Relaxed structures: F-43m AlSb(110) on I-42d AgGaS2(101)

4 cells of AlSb(110) on 3 of AgGaS2(101), with [1-1-1] along [1-3-1]; the film is strained by −1.3% and −4.3% in the plane and +2.3% along its normal. The learned potential PET-MAD placed the film on the substrate, for up to three pairs of terminations. DFT then relaxed up to 6 Å on each side of the interface, with the rest of the substrate held and the rest of the film rigid, and the same atoms of each slab alone.

The interface (30 Ag, 44 Al, 30 Ga, 60 S and 44 Sb atoms), relaxed in r2SCAN+rVV10:
208
Lattice="8.6019 5.9002 0 -8.6019 5.9002 0 0 0 61.44" pbc="T T F"
S -1.351 3.413 6.62
S 4.384 3.413 6.62
S 1.516 9.313 6.62
S 1.589 1.16 7.416
S -1.278 7.06 7.416
S 4.456 7.06 7.416
Ga -6.075 5.062 7.631
Ga -0.341 5.062 7.631
Ga 5.394 5.062 7.631
Ga -2.862 2.864 8.186
Ga 2.873 2.864 8.186
Ga 0.006 8.764 8.186
S -4.18 4.713 8.746
S 1.555 4.713 8.746
S -1.312 10.613 8.746
Ag 0.126 0.816 9.455
Ag -2.741 6.716 9.455
Ag 2.994 6.716 9.455
S -1.677 2.475 10.125
S -4.544 8.375 10.125
S 1.191 8.375 10.125
Ag -5.741 4.291 10.719
Ag -0.007 4.291 10.719
Ag 5.728 4.291 10.719
S -7.168 6.229 11.573
S -1.434 6.229 11.573
S 4.301 6.229 11.573
Ga -2.867 2.046 12.01
Ga 2.867 2.046 12.01
Ga 0 7.947 12.01
S -4.084 3.87 12.636
S 1.651 3.87 12.636
S -1.216 9.77 12.636
Ga -2.867 5.693 13.263
Ga 2.867 5.693 13.263
Ga 0 11.593 13.263
S -1.434 1.511 13.699
S -4.301 7.411 13.699
S 1.434 7.411 13.699
Ag 0 3.44 14.516
Ag -2.867 9.34 14.516
Ag 2.867 9.34 14.516
S -7.386 5.263 15.142
S -1.651 5.263 15.142
S 4.084 5.263 15.142
Ag -5.735 7.087 15.769
Ag 0 7.087 15.769
Ag 5.735 7.087 15.769
S -4.301 3.115 16.585
S 1.434 3.115 16.585
S -1.434 9.015 16.585
Ga -2.867 4.833 17.022
Ga 2.867 4.833 17.022
Ga 0 10.733 17.022
S -4.084 6.657 17.648
S 1.651 6.657 17.648
S 7.386 6.657 17.648
Ga 0 2.58 18.275
Ga -2.867 8.48 18.275
Ga 2.867 8.48 18.275
S -1.434 4.298 18.711
S 4.301 4.298 18.711
S 1.434 10.198 18.711
Ag -5.735 6.227 19.527
Ag 0 6.227 19.527
Ag 5.735 6.227 19.527
S 1.216 2.15 20.154
S -1.651 8.05 20.154
S 4.084 8.05 20.154
Ag -2.867 3.973 20.78
Ag 2.867 3.973 20.78
Ag 0 9.873 20.78
S -4.301 5.902 21.597
S 1.434 5.902 21.597
S 7.168 5.902 21.597
Ga 0 1.72 22.034
Ga -2.867 7.62 22.034
Ga 2.867 7.62 22.034
S -1.217 3.543 22.66
S 4.518 3.543 22.66
S 1.651 9.443 22.66
Ga -5.735 5.367 23.286
Ga 0 5.367 23.286
Ga 5.735 5.367 23.286
S 1.434 1.184 23.723
S -1.434 7.085 23.723
S 4.301 7.085 23.723
Ag -2.867 3.113 24.539
Ag 2.867 3.113 24.539
Ag 0 9.014 24.539
S -4.518 4.937 25.166
S 1.216 4.937 25.166
S 6.951 4.937 25.166
Ag 2.811 6.794 25.743
Ag -2.854 6.754 25.809
Ag 0.15 0.769 25.906
S -1.396 2.695 26.594
S -4.337 8.652 26.626
S 1.431 8.712 26.589
Ga 0.043 4.411 27.048
Ga 5.737 4.461 27.015
Ga -5.725 4.502 27.051
S -1.167 6.274 27.63
S 4.484 6.294 27.569
S -6.925 6.258 27.941
Ga -0.064 8.178 28.246
Ga -2.894 2.193 28.255
Ga 2.987 2.175 28.442
S -4.174 4.024 28.627
S -1.373 9.979 28.668
S 1.403 3.821 28.813
Ag 2.975 5.732 29.449
Ag -2.511 5.704 29.699
S 1.306 7.695 29.997
Ag -8.249 5.685 30.071
S -3.984 7.848 30.069
S -1.956 1.698 30.25
Ag 2.679 9.641 30.446
Ag -0.512 3.735 30.47
Ag 5.229 4.367 30.54
Sb -1.243 5.638 32.218
Sb 3.266 5.591 32.202
Al -3.555 7.013 32.179
Al 0.998 6.98 32.153
Al 5.54 6.952 32.204
Sb -1.188 10.967 32.311
Sb -5.526 5.371 32.439
Al 0.851 0.716 32.774
Sb -3.206 2.534 34.432
Al 3.239 4.131 34.422
Sb -3.304 8.421 34.447
Sb 0.985 2.712 34.462
Al -1.206 4.201 34.467
Sb 1.071 8.307 34.489
Al -5.42 3.946 34.621
Al -1.057 9.802 34.656
Al 1.023 1.157 36.682
Sb 3.205 5.47 36.718
Sb 7.497 5.499 36.747
Al -3.309 7.009 36.712
Al 1.044 6.951 36.749
Al 5.346 7.011 36.692
Sb -5.452 5.494 36.752
Sb -1.149 5.516 36.752
Sb -3.273 2.534 38.952
Sb 1.028 2.534 38.952
Al -5.423 4.045 38.952
Al -1.123 4.045 38.952
Al 3.178 4.045 38.952
Sb -3.273 8.434 38.952
Sb 1.028 8.434 38.952
Al -1.122 9.945 38.952
Al 1.028 1.095 41.182
Sb -5.424 5.484 41.182
Sb -1.123 5.484 41.182
Sb 3.178 5.484 41.182
Sb 7.479 5.484 41.182
Al -3.273 6.995 41.182
Al 1.028 6.995 41.182
Al 5.329 6.995 41.182
Sb -3.273 2.534 43.413
Sb 1.028 2.534 43.413
Al -5.423 4.045 43.413
Al -1.123 4.045 43.413
Al 3.178 4.045 43.413
Sb -3.273 8.434 43.413
Sb 1.028 8.434 43.413
Al -1.122 9.945 43.413
Al 1.028 1.095 45.643
Sb -5.424 5.484 45.643
Sb -1.123 5.484 45.643
Sb 3.178 5.484 45.643
Sb 7.479 5.484 45.643
Al -3.273 6.995 45.643
Al 1.028 6.995 45.643
Al 5.329 6.995 45.643
Sb -3.273 2.534 47.873
Sb 1.028 2.534 47.873
Al -5.423 4.045 47.873
Al -1.123 4.045 47.873
Al 3.178 4.045 47.873
Sb -3.273 8.434 47.873
Sb 1.028 8.434 47.873
Al -1.122 9.945 47.873
Al 1.025 1.067 50.063
Sb -5.425 5.451 50.132
Sb -1.124 5.451 50.132
Sb 3.176 5.451 50.132
Sb 7.477 5.451 50.132
Al -3.276 6.967 50.063
Al 1.025 6.967 50.063
Al 5.326 6.967 50.063
Sb -3.273 2.537 52.264
Sb 1.028 2.537 52.264
Sb -3.273 8.437 52.264
Sb 1.028 8.437 52.264
Al -5.423 4.07 52.442
Al -1.122 4.07 52.442
Al 3.179 4.07 52.442
Al -1.122 9.97 52.442
Al -7.588 6.478 54.004
Al -3.287 6.478 54.004
Al 1.014 6.478 54.004
Al 5.315 6.478 54.004
Sb -5.434 5.242 54.847
Sb -1.134 5.242 54.847
Sb 3.167 5.242 54.847
Sb 7.468 5.242 54.847

The strained slab of F-43m AlSb(110) alone (44 Al and 44 Sb atoms), relaxed in r2SCAN+rVV10:
88
Lattice="8.6019 5.9002 0 -8.6019 5.9002 0 0 0 36" pbc="T T F"
Sb -5.42 5.218 6.565
Sb -1.12 5.219 6.565
Sb 3.181 5.22 6.564
Sb 7.482 5.22 6.566
Al -7.57 6.46 7.401
Al -3.27 6.461 7.401
Al 1.031 6.46 7.399
Al 5.332 6.461 7.399
Al -5.415 4.048 8.972
Al -1.114 4.048 8.971
Al 3.187 4.049 8.971
Al -1.114 9.949 8.971
Sb -3.265 2.514 9.145
Sb 1.036 2.514 9.147
Sb -3.265 8.414 9.147
Sb 1.036 8.414 9.146
Al 1.036 1.042 11.348
Sb -5.415 5.427 11.283
Sb -1.114 5.426 11.283
Sb 3.186 5.426 11.283
Sb 7.487 5.427 11.283
Al -3.264 6.943 11.348
Al 1.036 6.943 11.348
Al 5.337 6.943 11.348
Sb -3.267 2.508 13.54
Sb 1.034 2.508 13.54
Al -5.417 4.019 13.54
Al -1.116 4.019 13.54
Al 3.185 4.019 13.54
Sb -3.267 8.408 13.54
Sb 1.034 8.408 13.54
Al -1.116 9.919 13.54
Al 1.034 1.069 15.771
Sb -5.417 5.458 15.771
Sb -1.116 5.458 15.771
Sb 3.184 5.458 15.771
Sb 7.485 5.458 15.771
Al -3.267 6.969 15.771
Al 1.034 6.969 15.771
Al 5.335 6.969 15.771
Sb -3.267 2.508 18.001
Sb 1.034 2.508 18.001
Al -5.417 4.019 18.001
Al -1.116 4.019 18.001
Al 3.185 4.019 18.001
Sb -3.267 8.408 18.001
Sb 1.034 8.408 18.001
Al -1.116 9.919 18.001
Al 1.034 1.069 20.231
Sb -5.417 5.458 20.231
Sb -1.116 5.458 20.231
Sb 3.184 5.458 20.231
Sb 7.485 5.458 20.231
Al -3.267 6.969 20.231
Al 1.034 6.969 20.231
Al 5.335 6.969 20.231
Sb -3.267 2.508 22.461
Sb 1.034 2.508 22.461
Al -5.417 4.019 22.462
Al -1.116 4.019 22.462
Al 3.185 4.019 22.462
Sb -3.267 8.408 22.461
Sb 1.034 8.408 22.461
Al -1.116 9.919 22.462
Al 1.031 1.041 24.651
Sb -5.419 5.425 24.72
Sb -1.118 5.425 24.72
Sb 3.183 5.425 24.72
Sb 7.484 5.425 24.72
Al -3.27 6.941 24.651
Al 1.031 6.941 24.651
Al 5.332 6.941 24.651
Sb -3.266 2.51 26.852
Sb 1.035 2.51 26.852
Sb -3.266 8.41 26.852
Sb 1.035 8.41 26.852
Al -5.417 4.043 27.03
Al -1.116 4.043 27.03
Al 3.185 4.043 27.03
Al -1.116 9.944 27.03
Al -7.581 6.452 28.592
Al -3.28 6.452 28.592
Al 1.021 6.452 28.592
Al 5.322 6.452 28.592
Sb -5.428 5.216 29.436
Sb -1.127 5.216 29.436
Sb 3.174 5.216 29.436
Sb 7.475 5.216 29.436

The interface (30 Ag, 44 Al, 30 Ga, 60 S and 44 Sb atoms), relaxed in r2SCAN+rVV10:
208
Lattice="8.6019 5.9002 0 -8.6019 5.9002 0 0 0 61.44" pbc="T T F"
S -4.865 5.686 6.623
S 0.87 5.686 6.623
S 6.604 5.686 6.623
Ag -3.048 4.28 7.083
Ag 2.686 4.28 7.083
Ag -0.181 10.181 7.083
Ag -0.281 1.109 7.867
Ag -3.148 7.009 7.867
Ag 2.586 7.009 7.867
S -1.318 3.369 8.397
S 4.417 3.369 8.397
S 1.549 9.27 8.397
Ga -5.654 5.209 8.661
Ga 0.08 5.209 8.661
Ga 5.815 5.209 8.661
S -6.923 6.991 9.388
S -1.188 6.991 9.388
S 4.547 6.991 9.388
Ga -2.871 2.936 10.041
Ga 2.863 2.936 10.041
Ga -0.004 8.836 10.041
S -4.309 4.65 10.458
S 1.426 4.65 10.458
S -1.441 10.55 10.458
Ag 0.019 0.664 11.262
Ag -2.848 6.564 11.262
Ag 2.886 6.564 11.262
S -1.651 2.476 11.905
S -4.518 8.376 11.905
S 1.216 8.376 11.905
Ag -5.735 4.3 12.531
Ag 0 4.3 12.531
Ag 5.735 4.3 12.531
S -7.168 6.229 13.348
S -1.434 6.229 13.348
S 4.301 6.229 13.348
Ga -2.867 2.046 13.784
Ga 2.867 2.046 13.784
Ga 0 7.947 13.784
S -4.084 3.87 14.411
S 1.651 3.87 14.411
S -1.216 9.77 14.411
Ga -2.867 5.693 15.037
Ga 2.867 5.693 15.037
Ga 0 11.593 15.037
S -1.434 1.511 15.474
S -4.301 7.411 15.474
S 1.434 7.411 15.474
Ag 0 3.44 16.29
Ag -2.867 9.34 16.29
Ag 2.867 9.34 16.29
S -7.386 5.263 16.917
S -1.651 5.263 16.917
S 4.084 5.263 16.917
Ag -5.735 7.087 17.543
Ag 0 7.087 17.543
Ag 5.735 7.087 17.543
S -4.301 3.115 18.36
S 1.434 3.115 18.36
S -1.434 9.015 18.36
Ga -2.867 4.833 18.796
Ga 2.867 4.833 18.796
Ga 0 10.733 18.796
S -4.084 6.657 19.423
S 1.651 6.657 19.423
S 7.386 6.657 19.423
Ga 0 2.58 20.049
Ga -2.867 8.48 20.049
Ga 2.867 8.48 20.049
S -1.434 4.298 20.486
S 4.301 4.298 20.486
S 1.434 10.198 20.486
Ag -5.735 6.227 21.302
Ag 0 6.227 21.302
Ag 5.735 6.227 21.302
S 1.216 2.15 21.929
S -1.651 8.05 21.929
S 4.084 8.05 21.929
Ag -2.867 3.973 22.555
Ag 2.867 3.973 22.555
Ag 0 9.873 22.555
S -4.301 5.902 23.372
S 1.434 5.902 23.372
S 7.168 5.902 23.372
Ga 0 1.72 23.808
Ga -2.867 7.62 23.808
Ga 2.867 7.62 23.808
S -1.217 3.543 24.435
S 4.518 3.543 24.435
S 1.651 9.443 24.435
Ga -5.735 5.367 25.061
Ga 0 5.367 25.061
Ga 5.735 5.367 25.061
S 1.389 1.129 25.533
S -1.397 7.133 25.471
S 4.294 7.087 25.5
Ag 2.777 3.081 26.197
Ag -2.882 3.117 26.338
Ag 0.314 8.853 26.533
S 1.324 5.042 26.879
S -1.584 10.68 26.875
S -4.593 4.884 27.002
Ag -3.165 6.923 27.317
Ag 2.634 7.084 27.539
Ag 0.018 0.691 27.666
S -1.191 2.866 28.208
S 4.154 2.965 28.338
Ga -0.013 4.749 28.692
Ga 5.636 4.711 28.674
S 1.375 8.814 28.868
Ga -5.628 4.556 29.021
S -1.353 6.51 29.045
S 4.689 6.692 29.063
S -6.945 6.33 29.657
Ga -2.435 2.28 30.011
Ga 2.917 2.482 30.157
Ga -0.412 8.19 30.282
S 1.236 4.043 30.526
S -3.817 4.159 30.475
S -1.849 10.066 30.572
Al -7.334 6.069 32.044
Al -3.06 5.562 32.14
Sb 3.518 7.023 32.106
Sb -1.068 1.424 32.189
Al 5.676 5.459 32.335
Al 1.515 5.43 32.365
Sb -5.022 7.308 32.426
Sb -0.718 6.848 32.473
Sb 1.334 10.126 34.168
Al 3.427 8.409 34.348
Al -0.944 2.713 34.513
Sb -3.108 4.192 34.45
Al -0.744 8.52 34.538
Sb 1.307 4.065 34.592
Sb 5.714 4.123 34.593
Al 3.53 2.708 34.711
Al -7.306 5.516 36.592
Sb -0.82 1.206 36.699
Al -2.969 5.585 36.704
Al 1.347 5.597 36.742
Al 5.616 5.643 36.749
Sb -0.802 7.09 36.749
Sb 3.455 7.156 36.701
Sb -5.149 7.024 36.786
Al -0.832 2.644 38.942
Al 3.469 2.644 38.942
Sb -2.983 4.155 38.942
Sb 1.318 4.155 38.942
Sb 5.619 4.155 38.942
Al -0.832 8.544 38.942
Al 3.469 8.544 38.942
Sb 1.318 10.056 38.942
Sb -0.832 1.205 41.172
Al -7.283 5.594 41.172
Al -2.982 5.594 41.172
Al 1.318 5.594 41.172
Al 5.62 5.594 41.172
Sb -5.133 7.105 41.172
Sb -0.832 7.105 41.172
Sb 3.469 7.105 41.172
Al -0.832 2.644 43.403
Al 3.469 2.644 43.403
Sb -2.983 4.155 43.402
Sb 1.318 4.155 43.402
Sb 5.619 4.155 43.402
Al -0.832 8.544 43.403
Al 3.469 8.544 43.403
Sb 1.318 10.056 43.402
Sb -0.832 1.205 45.633
Al -7.283 5.594 45.633
Al -2.982 5.594 45.633
Al 1.318 5.594 45.633
Al 5.62 5.594 45.633
Sb -5.133 7.105 45.633
Sb -0.832 7.105 45.633
Sb 3.469 7.105 45.633
Al -0.832 2.644 47.863
Al 3.469 2.644 47.863
Sb -2.983 4.155 47.863
Sb 1.318 4.155 47.863
Sb 5.619 4.155 47.863
Al -0.832 8.544 47.863
Al 3.469 8.544 47.863
Sb 1.318 10.056 47.863
Sb -0.834 1.238 50.121
Al -7.287 5.622 50.053
Al -2.986 5.622 50.053
Al 1.315 5.622 50.053
Al 5.616 5.622 50.053
Sb -5.135 7.138 50.121
Sb -0.834 7.138 50.121
Sb 3.467 7.138 50.121
Sb -2.982 4.153 52.254
Sb 1.319 4.153 52.254
Sb 5.62 4.153 52.254
Sb 1.319 10.053 52.254
Al -0.832 2.619 52.432
Al 3.469 2.619 52.432
Al -0.832 8.52 52.432
Al 3.469 8.52 52.432
Al -7.297 6.112 53.993
Al -2.996 6.112 53.993
Al 1.305 6.112 53.993
Al 5.606 6.112 53.993
Sb -0.843 1.447 54.837
Sb -5.144 7.347 54.837
Sb -0.843 7.347 54.837
Sb 3.458 7.347 54.837
